Relaxed structures from a DFT study of an adlayer of (CH3)3CN on Si-terminated TaSi2(10-12)

They can include metastable forms and reference structures, such as a clean host or a free molecule. Learned potentials proposed many of the starting structures, and made any amorphous part.

A slab (C4H9NSi60Ta27), relaxed in rev-vdW-DF2 with the first 45 atoms held:
101
Lattice="14.3049 0 0 -4.6427 10.6756 0 0 0 27.5" pbc="T T F"
Si 10.787 1.638 6
Si 6.519 2.264 6.038
Si -0.298 5.197 6
Si 9.74 5.822 6.038
Si 2.923 8.755 6
Si -1.344 9.381 6.038
Si 13.721 0.529 6.488
Si 2.636 4.087 6.488
Si 5.857 7.646 6.488
Ta 8.317 0.564 6.88
Si 4.068 1.101 6.86
Ta 11.538 4.123 6.88
Si 7.289 4.66 6.86
Ta 0.454 7.681 6.88
Si 10.509 8.218 6.86
Ta 0.257 3.004 7.31
Ta 3.478 6.563 7.31
Ta 6.698 10.121 7.31
Ta 1.67 0.107 7.74
Ta 4.891 3.665 7.74
Ta 8.112 7.224 7.74
Si 9.069 3.049 7.759
Si -2.015 6.607 7.759
Si 1.205 10.166 7.759
Si 12.182 1.921 8.132
Si 1.098 5.48 8.132
Si 4.319 9.038 8.132
Si 6.761 2.045 8.581
Si 2.493 2.671 8.62
Si 9.981 5.604 8.581
Si 5.714 6.229 8.62
Si -1.103 9.162 8.581
Si 8.935 9.788 8.62
Si 9.695 0.936 9.069
Si -1.389 4.494 9.069
Si 1.831 8.053 9.069
Si 0.042 1.508 9.442
Si 3.263 5.067 9.442
Si 6.483 8.625 9.442
Ta 4.291 0.971 9.461
Ta 7.512 4.53 9.461
Ta 10.733 8.088 9.461
Ta 10.536 3.411 9.891
Ta -0.548 6.97 9.891
Ta 2.672 10.528 9.891
Ta 11.953 0.514 10.301
Si 5.053 3.444 10.34
Ta 0.859 4.071 10.286
Si 8.269 6.997 10.313
Ta 4.088 7.632 10.289
Si -2.824 10.549 10.311
Si 8.188 2.315 10.691
Si 11.399 5.881 10.693
Si 0.317 9.432 10.685
Si 2.691 2.453 11.209
Si 12.78 3.08 11.17
Si 5.937 6.029 11.243
Si 1.711 6.607 11.152
Si 9.144 9.569 11.249
Si 4.915 10.198 11.167
Si 5.658 1.356 11.699
Si 8.865 4.894 11.703
Si -2.216 8.457 11.709
Ta 0.283 1.401 12.026
Ta 6.728 8.533 12.024
Ta 3.53 4.938 12.103
Si 10.402 1.925 12.209
Si -0.676 5.475 12.214
Si 2.535 9.046 12.197
Ta 3.325 0.186 12.391
Ta 9.767 7.34 12.384
Ta 6.492 3.817 12.474
Ta 7.911 0.92 12.835
Ta 11.127 4.471 12.834
Ta 0.055 8.023 12.828
Si 12.217 0.266 12.943
Si 1.122 3.822 12.91
Si 4.311 7.439 12.901
Si 4.027 2.477 13.238
Si 7.442 6.251 13.215
Si -3.729 9.765 13.238
Si 12.768 2.657 13.572
Si 8.86 3.313 13.615
Si 1.731 6.254 13.568
Si -2.212 6.864 13.621
Si 4.919 9.788 13.576
Si 1.014 10.401 13.627
N 4.752 3.96 13.857
H 5.889 6.031 15.285
C 4.717 4.191 15.375
H 4.12 6.293 15.414
H 2.537 4.352 15.512
H 5.693 2.266 15.739
H 3.159 2.691 15.741
H 6.809 3.655 15.688
C 4.955 5.653 15.735
C 3.359 3.759 15.939
C 5.811 3.327 16.013
H 5.052 5.745 16.827
H 3.349 3.904 17.029
H 5.759 3.409 17.109

A slab (C4H9NSi60Ta27), relaxed in rev-vdW-DF2 with the first 45 atoms held:
101
Lattice="14.3049 0 0 -4.6427 10.6756 0 0 0 27.5" pbc="T T F"
Si 10.787 1.638 6
Si 6.519 2.264 6.038
Si -0.298 5.197 6
Si 9.74 5.822 6.038
Si 2.923 8.755 6
Si -1.344 9.381 6.038
Si 13.721 0.529 6.488
Si 2.636 4.087 6.488
Si 5.857 7.646 6.488
Ta 8.317 0.564 6.88
Si 4.068 1.101 6.86
Ta 11.538 4.123 6.88
Si 7.289 4.66 6.86
Ta 0.454 7.681 6.88
Si 10.509 8.218 6.86
Ta 0.257 3.004 7.31
Ta 3.478 6.563 7.31
Ta 6.698 10.121 7.31
Ta 1.67 0.107 7.74
Ta 4.891 3.665 7.74
Ta 8.112 7.224 7.74
Si 9.069 3.049 7.759
Si -2.015 6.607 7.759
Si 1.205 10.166 7.759
Si 12.182 1.921 8.132
Si 1.098 5.48 8.132
Si 4.319 9.038 8.132
Si 6.761 2.045 8.581
Si 2.493 2.671 8.62
Si 9.981 5.604 8.581
Si 5.714 6.229 8.62
Si -1.103 9.162 8.581
Si 8.935 9.788 8.62
Si 9.695 0.936 9.069
Si -1.389 4.494 9.069
Si 1.831 8.053 9.069
Si 0.042 1.508 9.442
Si 3.263 5.067 9.442
Si 6.483 8.625 9.442
Ta 4.291 0.971 9.461
Ta 7.512 4.53 9.461
Ta 10.733 8.088 9.461
Ta 10.536 3.411 9.891
Ta -0.548 6.97 9.891
Ta 2.672 10.528 9.891
Ta 11.952 0.513 10.301
Si 5.053 3.444 10.34
Ta 0.859 4.071 10.287
Si 8.269 6.997 10.313
Ta 4.088 7.632 10.29
Si -2.824 10.549 10.311
Si 8.188 2.315 10.691
Si 11.399 5.881 10.693
Si 0.316 9.433 10.685
Si 2.691 2.453 11.209
Si 12.779 3.08 11.17
Si 5.937 6.028 11.243
Si 1.711 6.608 11.152
Si 9.145 9.569 11.249
Si 4.915 10.198 11.168
Si 5.658 1.355 11.699
Si 8.866 4.893 11.702
Si -2.216 8.457 11.709
Ta 0.283 1.4 12.027
Ta 6.728 8.533 12.023
Ta 3.53 4.939 12.103
Si 10.401 1.925 12.209
Si -0.676 5.475 12.214
Si 2.535 9.047 12.197
Ta 3.325 0.186 12.39
Ta 9.767 7.34 12.384
Ta 6.492 3.816 12.475
Ta 7.911 0.919 12.835
Ta 11.127 4.471 12.834
Ta 0.054 8.023 12.827
Si 12.216 0.265 12.943
Si 1.121 3.821 12.911
Si 4.312 7.439 12.903
Si 4.029 2.477 13.237
Si 7.443 6.25 13.213
Si -3.729 9.764 13.238
Si 12.767 2.655 13.572
Si 8.859 3.314 13.617
Si 1.731 6.255 13.568
Si -2.212 6.864 13.621
Si 4.917 9.786 13.577
Si 1.015 10.4 13.627
N 4.752 3.96 13.857
H 5.955 5.98 15.309
C 4.717 4.184 15.375
H 4.196 6.305 15.413
H 2.545 4.433 15.523
H 5.627 2.226 15.729
H 3.098 2.742 15.706
H 6.79 3.574 15.689
C 5.002 5.636 15.744
C 3.343 3.796 15.931
C 5.78 3.28 16.011
H 5.087 5.72 16.838
H 3.341 3.91 17.025
H 5.729 3.356 17.107

A slab (C4H9NSi60Ta27), relaxed in rev-vdW-DF2 with the first 45 atoms held:
101
Lattice="14.3049 0 0 -4.6427 10.6756 0 0 0 27.5" pbc="T T F"
Si 10.787 1.638 6
Si 6.519 2.264 6.038
Si -0.298 5.197 6
Si 9.74 5.822 6.038
Si 2.923 8.755 6
Si -1.344 9.381 6.038
Si 13.721 0.529 6.488
Si 2.636 4.087 6.488
Si 5.857 7.646 6.488
Ta 8.317 0.564 6.88
Si 4.068 1.101 6.86
Ta 11.538 4.123 6.88
Si 7.289 4.66 6.86
Ta 0.454 7.681 6.88
Si 10.509 8.218 6.86
Ta 0.257 3.004 7.31
Ta 3.478 6.563 7.31
Ta 6.698 10.121 7.31
Ta 1.67 0.107 7.74
Ta 4.891 3.665 7.74
Ta 8.112 7.224 7.74
Si 9.069 3.049 7.759
Si -2.015 6.607 7.759
Si 1.205 10.166 7.759
Si 12.182 1.921 8.132
Si 1.098 5.48 8.132
Si 4.319 9.038 8.132
Si 6.761 2.045 8.581
Si 2.493 2.671 8.62
Si 9.981 5.604 8.581
Si 5.714 6.229 8.62
Si -1.103 9.162 8.581
Si 8.935 9.788 8.62
Si 9.695 0.936 9.069
Si -1.389 4.494 9.069
Si 1.831 8.053 9.069
Si 0.042 1.508 9.442
Si 3.263 5.067 9.442
Si 6.483 8.625 9.442
Ta 4.291 0.971 9.461
Ta 7.512 4.53 9.461
Ta 10.733 8.088 9.461
Ta 10.536 3.411 9.891
Ta -0.548 6.97 9.891
Ta 2.672 10.528 9.891
Ta 11.951 0.515 10.302
Si 5.039 3.452 10.309
Ta 0.868 4.069 10.307
Si 8.267 6.996 10.308
Ta 4.085 7.63 10.307
Si -2.8 10.559 10.325
Si 8.181 2.326 10.688
Si 11.396 5.88 10.69
Si 0.306 9.444 10.725
Si 2.723 2.441 11.233
Si 12.783 3.083 11.172
Si 1.689 6.639 11.185
Si 9.138 9.568 11.223
Si 4.922 10.2 11.168
Si 5.924 6.018 11.258
Si 5.632 1.372 11.706
Si 8.864 4.918 11.713
Si -2.231 8.467 11.701
Ta 0.293 1.408 12.022
Ta 3.507 4.967 12.022
Ta 6.734 8.524 12.023
Si 10.416 1.929 12.204
Si -0.664 5.473 12.202
Si 2.538 9.028 12.17
Ta 6.539 3.788 12.392
Ta 9.756 7.341 12.383
Ta 3.32 0.215 12.496
Ta 7.95 0.941 12.836
Ta 11.134 4.465 12.831
Si 12.224 0.259 12.943
Ta 0.01 8.048 12.883
Si 1.154 3.795 12.952
Si 4.349 7.391 12.958
Si 4.11 2.705 13.245
Si 7.361 6.227 13.246
Si -3.785 9.782 13.218
Si 12.751 2.633 13.575
Si 8.876 3.321 13.613
Si 1.635 6.175 13.585
Si -2.237 6.815 13.581
Si 4.946 9.785 13.572
Si 1.172 10.507 13.605
N -0.299 9.79 14.249
H -2.693 9.837 15.695
H 3.402 1.217 15.818
H -1.971 8.209 15.823
C -0.513 9.834 15.761
H 5.17 1.071 15.992
H 0.559 7.96 16.072
C -1.872 9.257 16.143
H 1.593 9.413 16.166
C 4.205 0.606 16.255
C 0.598 9.005 16.415
H -1.987 9.293 17.236
H 4.105 0.629 17.35
H 0.489 9.02 17.51

A slab (C4H9NSi60Ta27), relaxed in rev-vdW-DF2 with the first 45 atoms held:
101
Lattice="14.3049 0 0 -4.6427 10.6756 0 0 0 27.5" pbc="T T F"
Si 10.787 1.638 6
Si 6.519 2.264 6.038
Si -0.298 5.197 6
Si 9.74 5.822 6.038
Si 2.923 8.755 6
Si -1.344 9.381 6.038
Si 13.721 0.529 6.488
Si 2.636 4.087 6.488
Si 5.857 7.646 6.488
Ta 8.317 0.564 6.88
Si 4.068 1.101 6.86
Ta 11.538 4.123 6.88
Si 7.289 4.66 6.86
Ta 0.454 7.681 6.88
Si 10.509 8.218 6.86
Ta 0.257 3.004 7.31
Ta 3.478 6.563 7.31
Ta 6.698 10.121 7.31
Ta 1.67 0.107 7.74
Ta 4.891 3.665 7.74
Ta 8.112 7.224 7.74
Si 9.069 3.049 7.759
Si -2.015 6.607 7.759
Si 1.205 10.166 7.759
Si 12.182 1.921 8.132
Si 1.098 5.48 8.132
Si 4.319 9.038 8.132
Si 6.761 2.045 8.581
Si 2.493 2.671 8.62
Si 9.981 5.604 8.581
Si 5.714 6.229 8.62
Si -1.103 9.162 8.581
Si 8.935 9.788 8.62
Si 9.695 0.936 9.069
Si -1.389 4.494 9.069
Si 1.831 8.053 9.069
Si 0.042 1.508 9.442
Si 3.263 5.067 9.442
Si 6.483 8.625 9.442
Ta 4.291 0.971 9.461
Ta 7.512 4.53 9.461
Ta 10.733 8.088 9.461
Ta 10.536 3.411 9.891
Ta -0.548 6.97 9.891
Ta 2.672 10.528 9.891
Ta 11.947 0.499 10.325
Si 5.05 3.447 10.308
Ta 0.866 4.081 10.302
Si 8.254 7.009 10.321
Ta 4.085 7.633 10.294
Si -2.819 10.557 10.311
Si 8.169 2.322 10.683
Si 11.404 5.874 10.689
Si 0.319 9.438 10.692
Si 12.778 3.074 11.161
Si 1.695 6.645 11.165
Si 4.909 10.183 11.167
Si 2.702 2.459 11.25
Si 5.915 6.036 11.281
Si 9.149 9.564 11.256
Si 5.638 1.366 11.707
Si 8.863 4.918 11.705
Si -2.19 8.459 11.678
Ta 0.286 1.407 12.035
Ta 3.5 4.968 12.029
Ta 6.722 8.53 12.047
Si 10.336 1.982 12.194
Si -0.678 5.506 12.207
Si 2.49 9.042 12.168
Ta 3.332 0.226 12.383
Ta 6.546 3.79 12.381
Ta 9.792 7.33 12.377
Ta 7.891 0.935 12.827
Ta 11.127 4.5 12.844
Ta 0.047 8.04 12.843
Si 12.222 0.57 12.942
Si 1.139 3.9 12.929
Si 4.308 7.491 12.944
Si 4.147 2.668 13.237
Si 7.401 6.21 13.246
Si -3.624 9.775 13.188
Si -1.256 2.985 13.585
Si 1.794 6.336 13.586
Si -2.225 6.902 13.63
Si 4.935 9.854 13.587
Si 1.008 10.436 13.632
Si 8.857 3.338 13.651
N 6.769 9.947 13.927
H 8.822 8.568 15.225
C 7.046 9.81 15.441
H 9.169 10.316 15.359
H 6.42 7.714 15.528
H 11.91 1.293 15.733
C 8.513 9.504 15.71
H 10.239 0.704 15.934
H 5.117 8.872 15.939
C 6.2 8.672 16.022
C 11.298 0.458 16.112
H 8.67 9.397 16.795
H 6.427 8.569 17.093
H 11.459 0.387 17.198

A slab (C4H9NSi60Ta27), relaxed in rev-vdW-DF2 with the first 45 atoms held:
101
Lattice="14.3049 0 0 -4.6427 10.6756 0 0 0 27.5" pbc="T T F"
Si 10.787 1.638 6
Si 6.519 2.264 6.038
Si -0.298 5.197 6
Si 9.74 5.822 6.038
Si 2.923 8.755 6
Si -1.344 9.381 6.038
Si 13.721 0.529 6.488
Si 2.636 4.087 6.488
Si 5.857 7.646 6.488
Ta 8.317 0.564 6.88
Si 4.068 1.101 6.86
Ta 11.538 4.123 6.88
Si 7.289 4.66 6.86
Ta 0.454 7.681 6.88
Si 10.509 8.218 6.86
Ta 0.257 3.004 7.31
Ta 3.478 6.563 7.31
Ta 6.698 10.121 7.31
Ta 1.67 0.107 7.74
Ta 4.891 3.665 7.74
Ta 8.112 7.224 7.74
Si 9.069 3.049 7.759
Si -2.015 6.607 7.759
Si 1.205 10.166 7.759
Si 12.182 1.921 8.132
Si 1.098 5.48 8.132
Si 4.319 9.038 8.132
Si 6.761 2.045 8.581
Si 2.493 2.671 8.62
Si 9.981 5.604 8.581
Si 5.714 6.229 8.62
Si -1.103 9.162 8.581
Si 8.935 9.788 8.62
Si 9.695 0.936 9.069
Si -1.389 4.494 9.069
Si 1.831 8.053 9.069
Si 0.042 1.508 9.442
Si 3.263 5.067 9.442
Si 6.483 8.625 9.442
Ta 4.291 0.971 9.461
Ta 7.512 4.53 9.461
Ta 10.733 8.088 9.461
Ta 10.536 3.411 9.891
Ta -0.548 6.97 9.891
Ta 2.672 10.528 9.891
Ta 11.959 0.512 10.301
Si 5.048 3.444 10.311
Ta 0.86 4.076 10.305
Si 8.261 7.003 10.301
Ta 4.084 7.635 10.304
Si -2.818 10.567 10.312
Si 8.184 2.326 10.693
Si 11.399 5.876 10.687
Si 0.321 9.439 10.695
Si 12.775 3.077 11.175
Si 5.921 6.019 11.244
Si 1.699 6.649 11.184
Si 4.913 10.208 11.173
Si 2.7 2.464 11.257
Si 9.146 9.565 11.315
Si 5.661 1.371 11.707
Si 8.873 4.923 11.701
Si -2.191 8.449 11.658
Ta 0.277 1.403 12.04
Ta 3.515 4.969 12.028
Ta 6.723 8.532 12.017
Si 10.392 1.941 12.222
Si -0.665 5.474 12.192
Si 2.548 9.039 12.214
Ta 3.353 0.235 12.364
Ta 6.558 3.792 12.377
Ta 9.766 7.316 12.423
Ta 7.916 0.928 12.84
Ta 11.144 4.521 12.846
Ta 0.054 8.033 12.849
Si 12.169 0.297 12.933
Si 1.142 3.812 12.936
Si 4.361 7.383 12.95
Si 4.151 2.665 13.24
Si 7.334 6.226 13.24
Si -3.547 9.81 13.232
Si 12.786 2.697 13.592
Si 8.883 3.341 13.633
Si 1.672 6.195 13.586
Si 4.893 9.764 13.578
Si 1.018 10.428 13.612
Si -2.292 7.041 13.719
N 10.564 8.33 14.254
H 8.058 8.631 15.308
H 8.95 10.163 15.524
H 9.267 6.39 15.7
C 10.184 8.373 15.717
C 8.861 9.123 15.877
H -2.886 10.135 16.091
H 10.977 6.386 16.192
C 10.033 6.95 16.258
H -2.044 8.588 16.357
C -3.007 9.108 16.473
H 8.571 9.15 16.939
H 9.737 6.989 17.317
H -3.247 9.167 17.545

A slab (C8H18N2Si60Ta27), relaxed in rev-vdW-DF2 with the first 45 atoms held:
115
Lattice="14.3049 0 0 -4.6427 10.6756 0 0 0 27.5" pbc="T T F"
Si 10.787 1.638 6
Si 6.519 2.264 6.038
Si -0.298 5.197 6
Si 9.74 5.822 6.038
Si 2.923 8.755 6
Si -1.344 9.381 6.038
Si 13.721 0.529 6.488
Si 2.636 4.087 6.488
Si 5.857 7.646 6.488
Ta 8.317 0.564 6.88
Si 4.068 1.101 6.86
Ta 11.538 4.123 6.88
Si 7.289 4.66 6.86
Ta 0.454 7.681 6.88
Si 10.509 8.218 6.86
Ta 0.257 3.004 7.31
Ta 3.478 6.563 7.31
Ta 6.698 10.121 7.31
Ta 1.67 0.107 7.74
Ta 4.891 3.665 7.74
Ta 8.112 7.224 7.74
Si 9.069 3.049 7.759
Si -2.015 6.607 7.759
Si 1.205 10.166 7.759
Si 12.182 1.921 8.132
Si 1.098 5.48 8.132
Si 4.319 9.038 8.132
Si 6.761 2.045 8.581
Si 2.493 2.671 8.62
Si 9.981 5.604 8.581
Si 5.714 6.229 8.62
Si -1.103 9.162 8.581
Si 8.935 9.788 8.62
Si 9.695 0.936 9.069
Si -1.389 4.494 9.069
Si 1.831 8.053 9.069
Si 0.042 1.508 9.442
Si 3.263 5.067 9.442
Si 6.483 8.625 9.442
Ta 4.291 0.971 9.461
Ta 7.512 4.53 9.461
Ta 10.733 8.088 9.461
Ta 10.536 3.411 9.891
Ta -0.548 6.97 9.891
Ta 2.672 10.528 9.891
Ta 11.956 0.511 10.306
Si 5.053 3.441 10.335
Ta 0.859 4.07 10.291
Si 8.288 6.996 10.326
Ta 4.09 7.633 10.29
Si -2.831 10.559 10.307
Si 8.185 2.309 10.683
Si 11.391 5.879 10.721
Si 0.319 9.431 10.675
Si 1.716 6.604 11.145
Si 2.691 2.453 11.209
Si 12.774 3.076 11.181
Si 5.924 6.02 11.214
Si 9.166 9.553 11.225
Si 4.921 10.201 11.166
Si 5.654 1.355 11.699
Si 8.855 4.88 11.69
Si -2.231 8.47 11.698
Ta 0.282 1.396 12.021
Ta 6.731 8.533 12.024
Ta 3.532 4.936 12.106
Si 10.416 1.916 12.201
Si -0.678 5.459 12.175
Si 2.55 9.051 12.191
Ta 3.32 0.184 12.395
Ta 6.486 3.808 12.468
Ta 9.766 7.33 12.488
Ta 7.911 0.912 12.83
Ta 0.09 8.05 12.827
Si 1.12 3.831 12.922
Ta 11.09 4.481 12.879
Si 4.318 7.44 12.903
Si 12.244 0.24 12.952
Si 4.022 2.477 13.238
Si 7.381 6.25 13.179
Si -3.773 9.802 13.245
Si 12.732 2.626 13.581
Si 8.84 3.259 13.586
Si 1.801 6.309 13.564
Si -2.048 6.942 13.601
Si 4.911 9.781 13.577
Si 1.025 10.409 13.619
N 4.742 3.963 13.859
N 10.79 6.223 14.249
H 5.956 5.981 15.29
C 4.714 4.19 15.374
H 4.203 6.315 15.423
H 2.544 4.447 15.526
H 5.603 2.225 15.743
H 3.092 2.757 15.72
H 6.781 3.556 15.666
C 5.01 5.64 15.742
H 8.404 6.474 15.704
H 8.973 4.779 15.751
C 10.571 6.264 15.758
H 10.02 8.376 15.837
C 3.34 3.81 15.938
C 5.773 3.281 16.009
H -2.539 8.077 16.042
H 11.474 4.302 16.061
C 9.165 5.797 16.122
H -1.674 5.657 16.155
C 10.759 7.692 16.279
C 11.605 5.338 16.408
H 5.111 5.723 16.835
H 3.342 3.934 17.031
H 5.739 3.372 17.105
H 9.054 5.791 17.217
H 10.639 7.706 17.373
H 11.5 5.359 17.503

A slab (C8H18N2Si60Ta27), relaxed in rev-vdW-DF2 with the first 45 atoms held:
115
Lattice="14.3049 0 0 -4.6427 10.6756 0 0 0 27.5" pbc="T T F"
Si 10.787 1.638 6
Si 6.519 2.264 6.038
Si -0.298 5.197 6
Si 9.74 5.822 6.038
Si 2.923 8.755 6
Si -1.344 9.381 6.038
Si 13.721 0.529 6.488
Si 2.636 4.087 6.488
Si 5.857 7.646 6.488
Ta 8.317 0.564 6.88
Si 4.068 1.101 6.86
Ta 11.538 4.123 6.88
Si 7.289 4.66 6.86
Ta 0.454 7.681 6.88
Si 10.509 8.218 6.86
Ta 0.257 3.004 7.31
Ta 3.478 6.563 7.31
Ta 6.698 10.121 7.31
Ta 1.67 0.107 7.74
Ta 4.891 3.665 7.74
Ta 8.112 7.224 7.74
Si 9.069 3.049 7.759
Si -2.015 6.607 7.759
Si 1.205 10.166 7.759
Si 12.182 1.921 8.132
Si 1.098 5.48 8.132
Si 4.319 9.038 8.132
Si 6.761 2.045 8.581
Si 2.493 2.671 8.62
Si 9.981 5.604 8.581
Si 5.714 6.229 8.62
Si -1.103 9.162 8.581
Si 8.935 9.788 8.62
Si 9.695 0.936 9.069
Si -1.389 4.494 9.069
Si 1.831 8.053 9.069
Si 0.042 1.508 9.442
Si 3.263 5.067 9.442
Si 6.483 8.625 9.442
Ta 4.291 0.971 9.461
Ta 7.512 4.53 9.461
Ta 10.733 8.088 9.461
Ta 10.536 3.411 9.891
Ta -0.548 6.97 9.891
Ta 2.672 10.528 9.891
Ta 11.946 0.496 10.322
Si 5.059 3.448 10.347
Ta 0.864 4.075 10.312
Si 8.255 7.007 10.322
Ta 4.087 7.632 10.289
Si -2.831 10.548 10.308
Si 8.166 2.318 10.679
Si 11.406 5.874 10.691
Si 0.319 9.435 10.683
Si 2.745 2.445 11.116
Si 12.783 3.066 11.159
Si 1.714 6.625 11.16
Si 9.151 9.558 11.243
Si 4.904 10.178 11.161
Si 5.943 6.051 11.266
Si 5.621 1.36 11.71
Si 8.86 4.898 11.694
Si -2.193 8.443 11.681
Ta 0.285 1.391 12.043
Ta 6.723 8.541 12.049
Ta 3.534 4.944 12.098
Si 10.32 1.984 12.182
Si -0.663 5.498 12.195
Si 2.48 9.043 12.157
Ta 3.323 0.197 12.374
Ta 9.79 7.325 12.374
Ta 6.475 3.819 12.492
Ta 7.876 0.947 12.823
Ta 11.128 4.492 12.844
Ta 0.054 8.024 12.824
Si 12.215 0.593 12.935
Si 1.215 3.805 12.944
Si 4.295 7.521 12.929
Si 7.472 6.234 13.234
Si -3.648 9.745 13.19
Si 3.552 2.53 13.367
Si -1.231 3.005 13.582
Si 8.841 3.362 13.647
Si 1.73 6.27 13.586
Si -2.217 6.882 13.625
Si 4.93 9.869 13.58
Si 1.012 10.402 13.632
N 4.703 3.841 13.825
N 6.761 9.986 13.93
H 4.49 6.229 15.327
H 8.838 8.7 15.281
C 4.702 4.061 15.356
H 6.182 5.647 15.372
C 7.031 9.903 15.448
H 9.141 10.458 15.362
H 6.678 3.173 15.628
H 2.575 4.576 15.555
H 6.477 7.805 15.56
H 11.831 1.399 15.693
H 5.345 1.999 15.71
C 5.162 5.46 15.737
C 8.503 9.643 15.736
H 2.921 2.83 15.775
H 10.179 0.766 15.898
H 5.129 8.915 15.947
C 5.647 3.025 15.977
C 3.303 3.852 15.953
C 6.217 8.755 16.045
C 11.243 0.555 16.086
H 5.169 5.557 16.834
H 8.654 9.573 16.825
H 3.353 3.991 17.043
H 5.633 3.115 17.074
H 6.439 8.672 17.12
H 11.401 0.511 17.174

A slab (C8H18N2Si60Ta27), relaxed in rev-vdW-DF2 with the first 45 atoms held:
115
Lattice="14.3049 0 0 -4.6427 10.6756 0 0 0 27.5" pbc="T T F"
Si 10.787 1.638 6
Si 6.519 2.264 6.038
Si -0.298 5.197 6
Si 9.74 5.822 6.038
Si 2.923 8.755 6
Si -1.344 9.381 6.038
Si 13.721 0.529 6.488
Si 2.636 4.087 6.488
Si 5.857 7.646 6.488
Ta 8.317 0.564 6.88
Si 4.068 1.101 6.86
Ta 11.538 4.123 6.88
Si 7.289 4.66 6.86
Ta 0.454 7.681 6.88
Si 10.509 8.218 6.86
Ta 0.257 3.004 7.31
Ta 3.478 6.563 7.31
Ta 6.698 10.121 7.31
Ta 1.67 0.107 7.74
Ta 4.891 3.665 7.74
Ta 8.112 7.224 7.74
Si 9.069 3.049 7.759
Si -2.015 6.607 7.759
Si 1.205 10.166 7.759
Si 12.182 1.921 8.132
Si 1.098 5.48 8.132
Si 4.319 9.038 8.132
Si 6.761 2.045 8.581
Si 2.493 2.671 8.62
Si 9.981 5.604 8.581
Si 5.714 6.229 8.62
Si -1.103 9.162 8.581
Si 8.935 9.788 8.62
Si 9.695 0.936 9.069
Si -1.389 4.494 9.069
Si 1.831 8.053 9.069
Si 0.042 1.508 9.442
Si 3.263 5.067 9.442
Si 6.483 8.625 9.442
Ta 4.291 0.971 9.461
Ta 7.512 4.53 9.461
Ta 10.733 8.088 9.461
Ta 10.536 3.411 9.891
Ta -0.548 6.97 9.891
Ta 2.672 10.528 9.891
Ta 11.956 0.511 10.306
Si 5.053 3.441 10.335
Ta 0.859 4.07 10.291
Si 8.287 6.996 10.326
Ta 4.09 7.633 10.29
Si -2.832 10.559 10.307
Si 8.185 2.309 10.683
Si 11.391 5.879 10.721
Si 0.319 9.431 10.675
Si 1.716 6.604 11.146
Si 2.691 2.453 11.209
Si 12.775 3.076 11.181
Si 5.926 6.021 11.216
Si 9.166 9.553 11.226
Si 4.921 10.2 11.166
Si 5.654 1.355 11.699
Si 8.854 4.882 11.69
Si -2.231 8.47 11.697
Ta 0.282 1.396 12.021
Ta 6.732 8.533 12.025
Ta 3.532 4.936 12.105
Si 10.417 1.914 12.2
Si -0.679 5.46 12.176
Si 2.549 9.051 12.191
Ta 3.32 0.184 12.394
Ta 6.485 3.808 12.468
Ta 9.766 7.329 12.489
Ta 7.911 0.911 12.829
Ta 0.089 8.05 12.827
Si 1.12 3.831 12.922
Ta 11.091 4.48 12.878
Si 4.317 7.44 12.903
Si 12.245 0.239 12.952
Si 4.023 2.477 13.238
Si 7.383 6.25 13.183
Si -3.771 9.802 13.243
Si 12.73 2.625 13.581
Si 8.841 3.257 13.582
Si 1.801 6.309 13.565
Si -2.05 6.945 13.602
Si 4.911 9.78 13.577
Si 1.024 10.409 13.62
N 4.742 3.963 13.858
N 10.792 6.216 14.25
H 5.923 6.006 15.276
C 4.715 4.192 15.374
H 4.166 6.307 15.43
H 2.541 4.41 15.524
H 5.641 2.242 15.739
H 3.12 2.732 15.733
H 6.793 3.596 15.665
C 4.989 5.647 15.739
H 8.402 6.283 15.687
H 9.109 4.647 15.822
C 10.579 6.259 15.76
H 9.872 8.324 15.823
C 3.349 3.792 15.942
C 5.79 3.301 16.007
H -2.667 8.159 16
H 11.63 4.372 16.069
C 9.214 5.695 16.142
H -1.625 5.814 16.164
C 10.668 7.703 16.261
C 11.681 5.416 16.414
H 5.102 5.731 16.83
H 3.349 3.925 17.034
H 5.754 3.389 17.103
H 9.096 5.735 17.236
H 10.567 7.723 17.356
H 11.572 5.431 17.509
